Relaxed structures: Fm-3m PbF2(111) on Fm-3m PbSe(111)

2 cells of PbF2(111) on 2 of PbSe(111), with [10-1] along [1-10]; the film is strained by +4.3% and +4.3% in the plane and −4.3% along its normal. The learned potential PET-MAD placed the film on the substrate, for up to three pairs of terminations. DFT then relaxed up to 6 Å on each side of the interface, with the rest of the substrate held and the rest of the film rigid, and the same atoms of each slab alone.

The interface (24 F, 26 Pb and 14 Se atoms), relaxed in r2SCAN+rVV10:
64
Lattice="-2.1726 3.763 0 -6.5178 -3.763 0 0 0 57.6" pbc="T T F"
Pb -4.45 2.447 7.15
Se -2.262 1.203 8.526
Se -4.281 -2.464 8.645
Pb -4.404 -0.027 10.325
Pb -2.183 3.751 10.462
Se -6.569 -1.284 12.15
Se -2.119 -1.221 12.218
Pb -4.345 -2.509 13.96
Pb -2.173 1.254 13.96
Se -4.345 0 15.734
Se 0 0 15.734
Pb -6.518 -1.254 17.508
Pb -2.173 -1.254 17.508
Se -4.345 -2.509 19.282
Se -2.173 1.254 19.282
Pb -4.345 0 21.056
Pb 0 0 21.056
Se -6.518 -1.254 22.83
Se -2.173 -1.254 22.83
Pb -4.345 -2.509 24.604
Pb -2.173 1.254 24.604
Se -6.509 -3.757 26.378
Se -4.376 -0.018 26.371
Pb -6.5 -1.248 28.065
Pb -4.269 2.552 28.251
Se -4.364 -2.518 29.93
Se -2.182 1.249 29.968
Pb -4.278 0.034 31.263
F -2.332 -1.327 32.943
F -6.567 -1.265 33.468
Pb -6.534 1.243 33.748
Pb -2.093 1.314 33.657
F -0.169 -0.083 34.466
F -4.368 0.019 34.542
F -4.36 -2.504 36.114
F -2.167 1.268 36.082
Pb -4.355 0.008 36.92
Pb -0.038 -0.006 36.924
F -6.521 -1.243 37.692
F -2.176 -1.243 37.692
F -4.352 0.01 39.43
F -0.006 0.01 39.43
Pb -6.523 -1.245 40.193
Pb -2.178 -1.245 40.193
F -4.349 -2.497 40.949
F -2.176 1.266 40.949
F -6.524 -1.244 42.687
F -2.179 -1.244 42.687
Pb -4.351 -2.499 43.45
Pb -2.178 1.264 43.45
F -6.521 -3.752 44.206
F -4.349 0.011 44.206
F -4.352 -2.499 45.945
F -2.179 1.264 45.945
Pb -6.524 -3.747 46.732
Pb -4.351 0.016 46.732
F -6.524 -1.244 47.595
F -2.179 -1.244 47.595
F -4.368 -0.005 49.122
F -0.023 -0.005 49.122
Pb -6.506 -1.226 49.957
Pb -2.161 -1.226 49.957
F -4.367 -2.51 50.382
F -2.194 1.253 50.382

The strained slab of Fm-3m PbF2(111) alone (24 F and 12 Pb atoms), relaxed in r2SCAN+rVV10:
36
Lattice="-2.1726 3.763 0 -6.5178 -3.763 0 0 0 30.24" pbc="T T F"
F -6.501 -1.242 6.606
F -2.155 -1.242 6.607
Pb -4.404 -2.506 7.018
Pb -2.225 1.246 7.017
F -6.491 -3.747 7.832
F -4.314 0.009 7.832
F -4.36 -2.5 9.367
F -2.187 1.262 9.366
Pb -4.359 0.009 10.222
Pb -0.013 0.007 10.221
F -6.531 -1.247 10.994
F -2.186 -1.246 10.994
F -4.361 0.006 12.732
F -0.016 0.006 12.732
Pb -6.533 -1.248 13.495
Pb -2.188 -1.248 13.495
F -4.358 -2.501 14.251
F -2.186 1.262 14.251
F -6.534 -1.248 15.99
F -2.189 -1.248 15.99
Pb -4.36 -2.503 16.752
Pb -2.188 1.26 16.752
F -4.358 0.008 17.508
F -0.013 0.008 17.508
F -4.361 -2.502 19.247
F -2.189 1.261 19.247
Pb -4.361 0.013 20.034
Pb -0.015 0.013 20.034
F -6.534 -1.248 20.897
F -2.189 -1.248 20.897
F -4.378 -0.009 22.424
F -0.033 -0.009 22.424
Pb -6.516 -1.229 23.259
Pb -2.17 -1.229 23.259
F -4.377 -2.514 23.684
F -2.204 1.25 23.684
